Relaxed point defects in KCs11Mg2Ge16 (P21)

Each is one defect in a periodic cell, named by the atoms that it adds and removes. Nearby atoms may have rearranged, and its site needn't be the most stable one. Unless it was free, the lattice is the bulk crystal's, which may come from another functional.

Ge in place of one Mg atom (Cs22Ge33K2Mg3, charge -4), relaxed in r2SCAN:
60
Lattice="0.0336 0 13.5712 13.5947 0 0.01 0 13.7101 0" pbc="T T T"
Cs 11.309 13.088 0.115
Ge 7.851 0.506 0.812
Ge 12.512 7.273 0.849
Ge 9.322 2.563 0.928
K 12.902 3.516 0.876
Ge 11.179 9.411 0.888
Cs 7.456 10.375 1.06
Ge 7.187 2.555 2.301
Ge 13.214 9.459 2.379
Cs 3.231 2.254 2.609
Cs 3.503 9.215 2.692
Ge 9.296 1.089 2.959
Ge 11.074 7.986 2.957
Mg 0.034 6.875 3.313
Mg 6.81 0.013 3.374
Ge 2.608 5.795 3.754
Ge 4.358 12.629 3.845
Cs 10.172 4.544 4.009
Ge 0.458 4.287 4.215
Cs 10.389 11.417 4.167
Ge 6.493 11.176 4.484
Cs 6.162 3.395 5.682
Ge 2.456 4.289 5.76
Ge 1.063 6.379 5.83
Cs 0.748 10.253 5.831
Ge 4.402 11.159 5.894
Ge 5.833 13.233 5.97
Cs 2.386 0.621 6.725
Cs 9.16 0.631 6.915
Cs 4.47 7.434 6.945
Cs 11.309 7.454 6.853
Ge 7.872 6.248 7.444
Ge 9.463 4.16 7.479
Ge 12.62 13.126 7.732
Cs 13.002 3.465 7.808
Cs 7.487 10.049 7.943
Ge 11.141 11.1 7.87
Ge 7.324 4.277 8.967
Ge 13.152 11.087 9.382
Cs 3.599 4.537 9.475
Ge 9.394 5.829 9.474
Cs 3.42 11.255 9.573
Ge 11.035 12.676 9.825
Ge 6.801 6.808 10.262
Mg 13.6 13.694 10.265
Ge 2.518 1.069 10.561
Cs 10.123 2.45 10.831
Ge 4.23 7.792 10.907
Cs 10.029 9.101 10.892
Ge 0.355 2.562 11.246
Ge 6.28 9.38 11.391
Cs 6.125 3.716 12.48
Ge 2.496 2.576 12.561
K 0.643 10.239 12.664
Ge 1.102 0.496 12.766
Ge 4.045 9.607 12.779
Ge 5.651 7.555 13.04
Cs 4.57 13.099 13.344
Cs 2.263 6.228 13.469
Cs 9.102 6.269 13.488

Ge in place of one Mg atom (Cs22Ge33K2Mg3, charge +1, atomic moments summing to 0.5 μB), relaxed in r2SCAN:
60
Lattice="0.0336 0 13.5712 13.5947 0 0.01 0 13.7101 0" pbc="T T T"
Cs 9.115 6.186 0.123
Cs 11.415 13.082 0.132
Ge 12.599 7.281 0.774
Ge 11.223 9.387 0.836
Ge 7.981 0.527 0.851
Ge 9.444 2.568 0.993
Cs 7.571 10.243 1.008
K 12.833 3.622 1.104
Ge 13.293 9.375 2.271
Ge 7.353 2.597 2.394
Cs 3.385 2.372 2.694
Cs 3.56 9.197 2.664
Ge 11.14 7.947 2.889
Ge 9.435 1.074 3.01
Mg 0.027 6.83 3.33
Mg 6.889 0.033 3.378
Ge 2.543 5.798 3.832
Ge 4.339 12.683 3.755
Cs 10.347 11.343 4.046
Cs 10.126 4.565 4.143
Ge 0.416 4.26 4.335
Ge 6.437 11.188 4.389
Cs 6.093 3.491 5.75
Cs 0.755 10.204 5.722
Ge 2.436 4.296 5.834
Ge 4.36 11.227 5.805
Ge 0.972 6.335 5.902
Ge 5.8 13.281 5.897
Cs 2.332 0.66 6.579
Cs 4.451 7.561 6.662
Cs 9.166 0.718 6.821
Cs 11.211 7.493 6.855
Ge 7.809 6.385 7.676
Ge 11.17 11.129 7.734
Ge 12.624 13.184 7.717
Ge 9.25 4.328 7.78
Cs 7.492 10.324 7.796
Cs 12.934 3.417 7.934
Ge 7.174 4.308 9.198
Ge 13.166 11.107 9.282
Cs 3.324 4.606 9.439
Cs 3.442 11.467 9.496
Ge 9.284 5.793 9.815
Ge 11.05 12.618 9.761
Mg 6.764 6.896 10.189
Ge 13.565 13.655 10.246
Ge 2.368 1.237 10.471
Ge 4.236 7.957 10.566
Cs 9.962 2.267 10.911
Cs 10.211 9.167 10.908
Ge 6.302 9.496 11.178
Ge 0.196 2.36 11.492
Ge 1.256 0.203 12.623
Cs 6.116 3.489 12.637
Ge 4.225 9.418 12.604
K 0.717 10.138 12.574
Ge 2.419 2.443 12.688
Ge 5.735 7.411 12.708
Cs 2.408 6.152 13.527
Cs 4.677 12.991 13.472

Ge in place of one Mg atom (Cs22Ge33K2Mg3, charge -1, atomic moments summing to 0.4 μB), relaxed in r2SCAN:
60
Lattice="0.0336 0 13.5712 13.5947 0 0.01 0 13.7101 0" pbc="T T T"
Cs 11.27 13.027 0.08
Ge 7.877 0.532 0.795
Ge 12.528 7.282 0.806
Ge 9.38 2.549 0.924
K 12.919 3.493 0.93
Ge 11.155 9.386 0.888
Cs 7.487 10.358 1.047
Ge 7.294 2.594 2.336
Ge 13.245 9.373 2.303
Cs 3.35 2.333 2.653
Cs 3.571 9.199 2.702
Ge 9.37 1.053 2.942
Ge 11.095 7.939 2.938
Mg 0.017 6.823 3.317
Mg 6.862 0.027 3.384
Ge 2.578 5.814 3.797
Ge 4.36 12.664 3.822
Cs 10.144 4.527 4.049
Cs 10.38 11.362 4.121
Ge 0.463 4.255 4.265
Ge 6.476 11.185 4.46
Cs 6.144 3.426 5.695
Ge 2.474 4.285 5.784
Cs 0.754 10.181 5.814
Ge 0.999 6.314 5.864
Ge 4.394 11.198 5.865
Ge 5.83 13.26 5.961
Cs 2.406 0.672 6.721
Cs 9.225 0.609 6.869
Cs 11.234 7.448 6.872
Cs 4.478 7.476 6.863
Ge 9.411 4.155 7.576
Ge 7.84 6.215 7.557
Ge 12.679 13.105 7.727
Cs 12.959 3.378 7.796
Ge 11.192 11.081 7.813
Cs 7.483 10.18 7.903
Ge 7.26 4.229 9.031
Ge 13.182 11.057 9.355
Cs 3.429 4.567 9.485
Cs 3.42 11.389 9.524
Ge 9.317 5.692 9.627
Ge 11.077 12.622 9.789
Ge 6.804 6.878 10.235
Mg 13.602 13.68 10.274
Ge 2.478 1.147 10.627
Ge 4.271 7.991 10.715
Cs 10.09 2.326 10.848
Cs 10.112 9.122 10.89
Ge 0.338 2.577 11.265
Ge 6.215 9.571 11.35
Cs 6.13 3.591 12.521
K 0.639 10.284 12.639
Ge 2.436 2.603 12.665
Ge 4.008 9.577 12.728
Ge 1.055 0.502 12.782
Ge 5.682 7.609 12.869
Cs 4.503 13.079 13.434
Cs 2.34 6.243 13.476
Cs 9.077 6.236 13.538

Ge in place of one Mg atom (Cs22Ge33K2Mg3, charge -3, atomic moments summing to 0.9 μB), relaxed in r2SCAN:
60
Lattice="0.0336 0 13.5712 13.5947 0 0.01 0 13.7101 0" pbc="T T T"
Cs 11.306 13.063 0.154
Ge 7.837 0.494 0.805
Ge 12.499 7.24 0.83
Ge 9.307 2.53 0.912
K 12.943 3.464 0.919
Ge 11.162 9.376 0.863
Cs 7.447 10.32 1.055
Ge 7.201 2.569 2.306
Ge 13.212 9.407 2.325
Cs 3.25 2.274 2.639
Cs 3.514 9.21 2.78
Ge 11.06 7.958 2.932
Ge 9.312 1.077 2.951
Mg 0.023 6.856 3.314
Mg 6.828 0.014 3.388
Ge 2.606 5.815 3.775
Ge 4.35 12.637 3.845
Cs 10.183 4.521 3.95
Cs 10.396 11.405 4.149
Ge 0.465 4.292 4.256
Ge 6.498 11.178 4.49
Cs 6.173 3.447 5.693
Ge 2.468 4.317 5.781
Ge 1.057 6.399 5.838
Cs 0.738 10.272 5.812
Ge 4.409 11.195 5.894
Ge 5.838 13.258 5.972
Cs 2.364 0.645 6.689
Cs 11.271 7.446 6.803
Cs 9.193 0.569 6.906
Cs 4.509 7.483 6.965
Ge 9.497 4.119 7.451
Ge 7.921 6.212 7.557
Cs 13.009 3.401 7.765
Ge 12.633 13.106 7.758
Cs 7.468 10.044 7.948
Ge 11.155 11.084 7.867
Ge 7.437 4.183 9.053
Ge 13.157 11.057 9.395
Cs 3.578 4.551 9.482
Ge 9.472 5.678 9.531
Cs 3.369 11.344 9.555
Ge 11.061 12.608 9.862
Ge 6.822 6.862 10.241
Mg 13.6 13.686 10.276
Ge 2.491 1.138 10.555
Cs 10.168 2.348 10.827
Ge 4.178 7.984 10.787
Cs 10.062 9.096 10.873
Ge 0.38 2.598 11.221
Ge 6.119 9.562 11.334
Cs 6.15 3.716 12.484
Ge 2.491 2.592 12.599
K 0.622 10.296 12.684
Ge 1.073 0.529 12.764
Ge 3.969 9.619 12.83
Ge 5.602 7.584 12.886
Cs 9.074 6.228 13.431
Cs 4.514 13.123 13.415
Cs 2.293 6.251 13.486

One interstitial Cs atom (Cs45Ge64K4Mg8, charge +1), relaxed in r2SCAN:
121
Lattice="-13.5611 0 13.5612 -13.6284 0 -13.5811 0.0336 -13.7101 13.5712" pbc="T T T"
Cs -12.903 -3.515 -7.825
Ge -16.028 -2.565 -5.863
Ge -14.533 -0.551 -5.927
Ge -14.057 -2.605 -4.298
Cs -10.176 -2.326 -4.111
Ge -16.165 -1.019 -3.903
Mg -13.626 -0.048 -3.337
Ge -9.414 -5.801 -2.987
Cs -16.959 -4.51 -2.708
Ge -7.346 -4.242 -2.409
Ge -9.42 -4.295 -0.98
K -12.938 -3.45 -0.994
Ge -7.912 -6.302 -0.841
Cs -16.113 -0.716 -0.214
Cs -11.277 -7.552 -0.1
Cs -22.711 -0.68 -0.123
Cs -9.081 -0.669 -0.135
Cs -18.025 -7.487 0.11
Cs -2.334 -0.692 0.057
Ge -14.529 -6.26 0.781
Ge -15.989 -4.22 0.912
Cs -19.686 -3.39 0.934
Cs -6.067 -3.399 0.94
K -14.227 -10.366 0.993
Ge -13.925 -4.207 2.381
Cs -23.638 -4.524 2.635
Cs -10.048 -4.535 2.647
Cs -10.207 -11.377 2.695
Ge -16.028 -5.733 2.911
Cs -13.253 -0.206 3.1
Mg -13.559 -6.875 3.311
Ge -11.052 -7.914 3.822
Ge -22.832 -1.047 3.769
Ge -9.349 -0.919 3.786
Cs -16.996 -9.169 4.106
Cs -3.245 -2.361 4.063
Ge -13.157 -9.493 4.248
Cs -17.027 -2.48 4.152
Ge -7.282 -2.517 4.287
Ge -20.754 -2.575 4.36
Cs -7.495 -10.256 5.787
Cs -21.06 -10.25 5.776
Ge -11.17 -9.463 5.793
Ge -22.807 -2.525 5.8
Ge -9.296 -2.457 5.786
Ge -12.671 -7.46 5.88
Ge -21.33 -0.493 5.901
Ge -7.776 -0.457 5.877
Cs -12.817 -3.718 5.967
Cs -11.191 -13.072 6.693
Cs -22.81 -6.208 6.708
Cs -9.179 -6.207 6.7
Cs -17.968 -13.04 6.816
Cs -15.974 -6.219 6.892
Cs -2.373 -6.196 6.895
Ge -14.423 -0.591 7.624
Ge -19.409 -7.325 7.656
Ge -5.795 -7.321 7.661
Cs -6.102 -3.398 7.749
Ge -15.966 -2.578 7.725
Cs -14.293 -10.374 7.793
Ge -17.954 -9.369 7.768
Ge -4.349 -9.371 7.772
Cs -19.666 -3.394 7.806
Ge -20.017 -9.395 9.205
Ge -6.418 -9.394 9.196
Ge -14.007 -2.61 9.303
Cs -23.956 -9.19 9.497
Cs -10.354 -9.242 9.512
Cs -10.149 -2.342 9.484
Ge -16.096 -0.995 9.657
Ge -17.915 -7.879 9.788
Ge -4.311 -7.892 9.8
Mg -20.446 -6.825 10.186
Mg -6.833 -6.827 10.185
Mg -13.573 -0.037 10.245
Ge -9.366 -5.823 10.582
Ge -24.679 -12.632 10.684
Ge -11.118 -12.67 10.754
Cs -17.13 -11.352 10.872
Cs -3.53 -11.367 10.914
Cs -16.931 -4.495 10.865
Ge -7.305 -4.245 11.139
Ge -26.839 -11.206 11.29
Ge -13.272 -11.225 11.333
Cs -21.098 -10.251 12.636
Cs -7.477 -10.234 12.593
Ge -9.37 -4.307 12.582
K -12.902 -3.448 12.6
Ge -24.77 -11.2 12.733
Ge -7.846 -6.303 12.721
Ge -26.142 -13.305 12.789
Ge -12.618 -13.314 12.847
Ge -11.215 -11.212 12.79
Cs -11.243 -7.517 13.471
Cs -18.08 -7.52 13.694
Ge -14.599 -6.458 14.337
Ge -19.28 -13.142 14.406
Ge -5.669 -13.129 14.411
K -14.277 -10.101 14.432
Ge -15.969 -4.357 14.421
Ge -17.707 -11.181 14.538
Ge -4.112 -11.156 14.552
Ge -13.876 -4.367 15.826
Ge -19.719 -11.115 16.045
Ge -6.167 -11.067 15.997
Cs -9.88 -11.12 16.199
Ge -17.671 -12.759 16.496
Ge -16.027 -5.788 16.48
Ge -4.139 -12.669 16.551
Mg -6.697 -13.664 16.931
Mg -13.554 -6.933 16.87
Mg -20.256 -13.702 16.952
Ge -11.016 -7.893 17.403
Ge -13.059 -9.564 17.747
Cs -16.939 -9.199 17.701
Ge -11.11 -9.476 19.348
Ge -12.681 -7.525 19.429
Cs -17.915 -13.021 20.394
Cs -10.999 -12.976 20.513
Cs -14.274 -10.364 21.367

One interstitial K atom (Cs44Ge64K5Mg8, charge +1), relaxed in r2SCAN:
121
Lattice="-13.5611 0 13.5612 -13.6284 0 -13.5811 0.0336 -13.7101 13.5712" pbc="T T T"
Cs -12.893 -3.535 -7.83
Ge -16.097 -2.585 -5.879
Ge -14.581 -0.586 -5.94
Ge -14.117 -2.659 -4.333
Cs -10.221 -2.374 -4.157
Ge -16.202 -1.055 -3.896
Mg -13.648 -0.114 -3.364
Ge -9.419 -5.814 -2.952
Cs -17.039 -4.504 -2.684
Ge -7.365 -4.225 -2.423
K -12.938 -3.737 -1.187
Ge -9.414 -4.289 -0.959
Ge -7.877 -6.276 -0.829
Cs -8.847 -0.643 -0.443
Cs -11.205 -7.608 -0.051
Cs -22.697 -0.676 -0.148
Cs -16.062 -0.681 -0.131
Cs -17.997 -7.465 0.12
Cs -2.265 -0.717 0.064
Ge -14.51 -6.374 0.806
Ge -15.87 -4.255 0.892
Cs -19.639 -3.372 0.944
Cs -6.003 -3.369 0.904
K -14.187 -10.378 0.993
Ge -13.756 -4.317 2.3
K -12.368 -1.191 2.255
Cs -23.618 -4.54 2.648
Cs -10.19 -11.407 2.673
Cs -9.761 -4.772 2.661
Ge -15.923 -5.686 2.95
Mg -13.494 -6.924 3.344
Ge -9.241 -1.037 3.589
Ge -22.829 -1.069 3.752
Ge -11.006 -7.979 3.88
Cs -3.167 -2.359 4.032
Cs -16.955 -9.124 4.132
Cs -16.874 -2.357 4.126
Ge -13.131 -9.532 4.296
Ge -7.17 -2.511 4.294
Ge -20.726 -2.563 4.362
Ge -9.281 -2.484 5.667
Cs -7.478 -10.269 5.775
Cs -21.048 -10.2 5.769
Ge -22.792 -2.538 5.788
Ge -7.857 -0.415 5.764
Ge -11.157 -9.511 5.855
Ge -12.639 -7.488 5.919
Cs -12.857 -3.692 5.948
Ge -21.349 -0.484 5.889
Cs -11.227 -13.128 6.625
Cs -22.78 -6.195 6.72
Cs -18.028 -13.028 6.817
Cs -9.186 -6.209 6.766
Cs -15.967 -6.231 6.939
Cs -2.355 -6.223 6.898
Ge -19.393 -7.308 7.669
Ge -5.79 -7.32 7.67
Cs -6.141 -3.399 7.736
Ge -14.492 -0.61 7.67
Ge -17.953 -9.362 7.773
Ge -4.349 -9.374 7.775
Cs -19.662 -3.403 7.798
Ge -16.005 -2.609 7.771
Cs -14.303 -10.384 7.857
Ge -20.024 -9.384 9.194
Ge -6.419 -9.398 9.198
Ge -14.027 -2.64 9.329
Cs -10.169 -2.329 9.442
Cs -10.342 -9.259 9.541
Cs -23.948 -9.202 9.484
Ge -16.121 -1.05 9.728
Ge -17.917 -7.89 9.806
Ge -4.311 -7.901 9.809
Mg -20.441 -6.818 10.195
Mg -6.834 -6.826 10.194
Mg -13.581 -0.051 10.237
Ge -11.139 -12.671 10.64
Ge -24.688 -12.624 10.612
Ge -9.372 -5.824 10.601
Cs -17.174 -11.363 10.879
Cs -3.498 -11.375 10.897
Cs -16.939 -4.521 10.893
Ge -7.318 -4.234 11.144
Ge -26.835 -11.207 11.281
Ge -13.306 -11.34 11.411
Cs -21.089 -10.242 12.603
Cs -7.468 -10.174 12.627
Ge -9.377 -4.3 12.593
K -12.891 -3.472 12.602
Ge -26.105 -13.313 12.75
Ge -24.735 -11.209 12.677
Ge -7.841 -6.287 12.735
Ge -12.491 -13.482 12.752
Ge -11.175 -11.317 12.758
Cs -11.236 -7.569 13.496
Cs -18.048 -7.525 13.697
Ge -19.292 -13.144 14.387
Ge -5.592 -13.083 14.376
Ge -14.582 -6.486 14.36
Ge -15.937 -4.371 14.429
Ge -17.751 -11.158 14.518
Ge -4.053 -11.106 14.555
K -14.246 -10.287 14.572
Ge -13.845 -4.385 15.832
Ge -19.793 -11.102 15.99
Ge -6.13 -11.043 15.978
Cs -9.925 -11.182 16.229
Ge -17.727 -12.701 16.497
Ge -4.094 -12.638 16.542
Ge -16.002 -5.788 16.498
Mg -20.273 -13.694 16.937
Mg -6.645 -13.652 16.869
Mg -13.525 -6.939 16.893
Ge -10.982 -7.894 17.417
Cs -16.951 -9.208 17.686
Ge -13.043 -9.534 17.815
Ge -11.075 -9.451 19.382
Ge -12.615 -7.475 19.458
Cs -11.17 -13.032 20.306
Cs -17.929 -13.046 20.417
Cs -14.262 -10.374 21.365

One K vacancy (Cs44Ge64K3Mg8, charge -1), relaxed in r2SCAN:
119
Lattice="-13.5611 0 13.5612 -13.6284 0 -13.5811 0.0336 -13.7101 13.5712" pbc="T T T"
Cs -12.91 -3.445 -7.795
Ge -14.606 -0.573 -5.925
Ge -16.13 -2.562 -5.79
Ge -14.086 -2.637 -4.328
Cs -10.222 -2.451 -4.129
Ge -16.134 -1.026 -3.797
Mg -13.548 -0.069 -3.422
Ge -9.338 -5.862 -2.965
Cs -16.968 -4.474 -2.68
Ge -7.3 -4.274 -2.386
Ge -9.371 -4.356 -0.959
K -12.964 -3.354 -0.993
Ge -7.83 -6.347 -0.819
Cs -8.936 -0.709 -0.222
Cs -11.277 -7.519 -0.1
Cs -22.742 -0.71 -0.106
Cs -18.08 -7.469 0.075
Cs -2.288 -0.621 0.149
Cs -15.666 -0.36 0.288
Ge -14.62 -6.315 0.75
Ge -15.995 -4.205 0.867
Cs -19.676 -3.394 0.93
K -14.266 -10.259 0.972
Cs -6.062 -3.446 1.021
Ge -13.923 -4.259 2.295
Cs -23.688 -4.559 2.626
Cs -10.294 -11.424 2.686
Cs -10.095 -4.456 2.666
Ge -16.074 -5.696 2.887
Mg -13.593 -6.842 3.286
Mg -20.405 -0.013 3.355
Ge -11.063 -7.884 3.761
Ge -22.897 -1.113 3.788
Ge -9.288 -0.979 3.814
Cs -17.07 -9.096 4.098
Cs -16.905 -2.315 4.072
Cs -3.262 -2.274 4.128
Ge -13.182 -9.429 4.24
Ge -20.772 -2.591 4.363
Ge -7.184 -2.5 4.384
Cs -21.122 -10.246 5.713
Cs -7.475 -10.239 5.717
Ge -11.166 -9.408 5.75
Ge -12.64 -7.377 5.839
Cs -12.888 -3.437 5.772
Ge -22.821 -2.579 5.82
Ge -9.243 -2.488 5.827
Ge -21.388 -0.518 5.898
Ge -7.779 -0.45 5.943
Cs -11.229 -13.09 6.625
Cs -22.725 -6.204 6.671
Cs -9.196 -6.188 6.685
Cs -2.379 -6.167 6.794
Cs -18.026 -13.019 6.944
Cs -15.94 -6.169 6.865
Ge -19.358 -7.341 7.638
Ge -5.804 -7.317 7.642
Ge -17.883 -9.371 7.739
Ge -4.316 -9.336 7.701
Ge -14.552 -0.512 7.698
Cs -14.242 -10.36 7.785
Cs -19.673 -3.418 7.806
Cs -6.115 -3.429 7.814
Ge -16.029 -2.542 7.763
Ge -19.944 -9.423 9.171
Ge -6.361 -9.417 9.163
Ge -14.025 -2.587 9.285
Cs -10.246 -9.281 9.418
Cs -23.904 -9.197 9.466
Cs -10.171 -2.339 9.486
Ge -4.281 -7.873 9.75
Ge -17.853 -7.885 9.76
Ge -16.135 -1.035 9.766
Mg -20.377 -6.858 10.189
Mg -6.838 -6.855 10.18
Mg -13.6 -0.02 10.256
Ge -10.971 -12.727 10.39
Ge -24.704 -12.601 10.64
Ge -9.396 -5.855 10.551
Cs -3.497 -11.343 10.912
Cs -16.918 -4.491 10.916
Cs -16.923 -11.295 10.976
Ge -7.333 -4.306 11.175
Ge -13.083 -11.294 11.255
Ge -26.852 -11.176 11.289
Ge -10.92 -11.364 12.495
Ge -12.29 -13.452 12.58
Cs -21.097 -10.285 12.555
Cs -7.443 -10.239 12.595
Ge -9.428 -4.371 12.576
K -12.929 -3.446 12.634
Ge -24.76 -11.167 12.693
Ge -7.937 -6.388 12.715
Ge -26.133 -13.27 12.774
Cs -11.444 -7.802 13.428
Cs -17.883 -7.565 13.638
Ge -19.325 -13.249 14.404
Ge -14.536 -6.231 14.353
Ge -5.624 -13.15 14.455
Ge -17.915 -11.174 14.522
Ge -15.984 -4.185 14.484
Ge -4.159 -11.111 14.579
Ge -19.999 -11.171 15.925
Ge -13.917 -4.175 15.925
Ge -6.268 -11.067 15.962
Cs -10.649 -11.462 16.139
Ge -16.02 -5.695 16.485
Ge -17.882 -12.634 16.556
Ge -4.186 -12.58 16.619
Mg -13.524 -6.823 16.876
Mg -6.733 -13.627 16.965
Ge -11.001 -7.896 17.387
Cs -16.822 -9.249 17.483
Ge -13.148 -9.366 17.911
Ge -11.127 -9.374 19.409
Ge -12.548 -7.298 19.47
Cs -11.159 -13.008 20.318
Cs -18 -13.019 20.446
Cs -14.248 -10.253 21.386

One Cs vacancy (Cs43Ge64K4Mg8, charge -1), relaxed in r2SCAN:
119
Lattice="-13.5611 0 13.5612 -13.6284 0 -13.5811 0.0336 -13.7101 13.5712" pbc="T T T"
Cs -12.882 -3.54 -7.811
Ge -14.542 -0.592 -5.893
Ge -16.034 -2.608 -5.818
Ge -14.04 -2.648 -4.281
Cs -10.174 -2.353 -4.111
Ge -16.145 -1.074 -3.837
Mg -13.608 -0.066 -3.334
Ge -9.428 -5.83 -2.947
Cs -16.991 -4.524 -2.686
Ge -7.374 -4.251 -2.378
K -12.95 -3.534 -0.981
Ge -9.429 -4.339 -0.917
Ge -7.899 -6.331 -0.826
Cs -22.67 -0.668 -0.221
Cs -9.059 -0.681 -0.144
Cs -11.289 -7.582 -0.024
Cs -18.107 -7.517 0.115
Cs -15.896 -0.732 0.053
Cs -2.305 -0.673 0.119
Ge -14.649 -6.506 0.777
Ge -15.992 -4.375 0.83
K -14.246 -10.302 0.968
Cs -19.605 -3.402 0.997
Cs -6.1 -3.416 1.013
Ge -13.911 -4.407 2.249
Cs -10.21 -11.442 2.637
Cs -23.597 -4.576 2.648
Cs -10.288 -4.431 2.839
Ge -16.078 -5.781 2.9
Mg -13.587 -6.927 3.337
Mg -20.275 -0.026 3.36
Ge -22.808 -1.102 3.719
Ge -9.146 -1.051 3.725
Ge -11.047 -7.985 3.796
Cs -16.982 -9.133 4.135
Cs -3.175 -2.328 4.068
Ge -13.14 -9.572 4.217
Cs -16.295 -2.279 4.181
Ge -20.69 -2.571 4.392
Ge -7.038 -2.498 4.414
Cs -7.503 -10.239 5.728
Cs -21.069 -10.28 5.784
Ge -11.152 -9.539 5.761
Ge -22.793 -2.551 5.773
Ge -9.148 -2.489 5.78
Ge -12.654 -7.534 5.853
Ge -21.377 -0.48 5.873
Ge -7.75 -0.405 5.896
Cs -11.209 -13.111 6.626
Cs -22.768 -6.229 6.719
Cs -9.352 -6.124 6.708
Cs -17.952 -13.029 6.836
Cs -2.374 -6.229 6.883
Cs -15.765 -6.02 6.897
Ge -5.858 -7.312 7.635
Ge -4.379 -9.347 7.746
Ge -19.337 -7.286 7.669
Cs -14.293 -10.365 7.765
Ge -17.906 -9.343 7.771
Cs -19.687 -3.42 7.814
Cs -6.084 -3.384 7.826
Ge -14.663 -0.509 7.788
Ge -16.152 -2.505 7.883
Ge -19.987 -9.377 9.184
Ge -6.44 -9.39 9.181
Ge -14.123 -2.592 9.334
Cs -10.352 -2.41 9.339
Cs -10.35 -9.216 9.442
Cs -23.94 -9.266 9.473
Ge -17.885 -7.883 9.815
Ge -4.356 -7.863 9.771
Ge -16.217 -1.002 9.892
Mg -20.436 -6.83 10.193
Mg -6.878 -6.809 10.176
Mg -13.656 -0.041 10.303
Ge -24.735 -12.664 10.612
Ge -11.092 -12.631 10.616
Ge -9.403 -5.813 10.593
Cs -17.103 -11.38 10.884
Cs -3.495 -11.307 10.918
Cs -16.998 -4.494 10.926
Ge -7.353 -4.22 11.16
Ge -26.831 -11.191 11.311
Ge -13.238 -11.213 11.277
Cs -21.073 -10.244 12.613
Cs -7.478 -10.229 12.607
Ge -9.422 -4.295 12.589
K -12.94 -3.413 12.599
Ge -24.702 -11.207 12.658
Ge -11.14 -11.201 12.675
Ge -7.885 -6.286 12.73
Ge -26.12 -13.278 12.8
Ge -12.511 -13.309 12.762
Cs -11.267 -7.549 13.462
Cs -18.057 -7.536 13.702
Ge -19.248 -13.171 14.379
Ge -5.643 -13.115 14.407
Ge -14.604 -6.469 14.374
Ge -17.719 -11.18 14.533
Ge -4.126 -11.112 14.531
K -14.2 -10.331 14.523
Ge -15.96 -4.353 14.463
Ge -13.851 -4.378 15.847
Ge -19.784 -11.138 15.978
Ge -6.187 -11.057 15.981
Cs -10.106 -11.397 16.218
Ge -17.719 -12.721 16.517
Ge -4.118 -12.613 16.538
Ge -16.006 -5.779 16.526
Mg -13.527 -6.941 16.896
Mg -6.626 -13.656 16.952
Ge -10.994 -7.966 17.4
Cs -16.955 -9.229 17.676
Ge -13.107 -9.531 17.826
Ge -11.121 -9.521 19.372
Ge -12.601 -7.488 19.456
Cs -11.39 -13.324 20.007
Cs -18.017 -13.047 20.467
Cs -14.255 -10.39 21.395
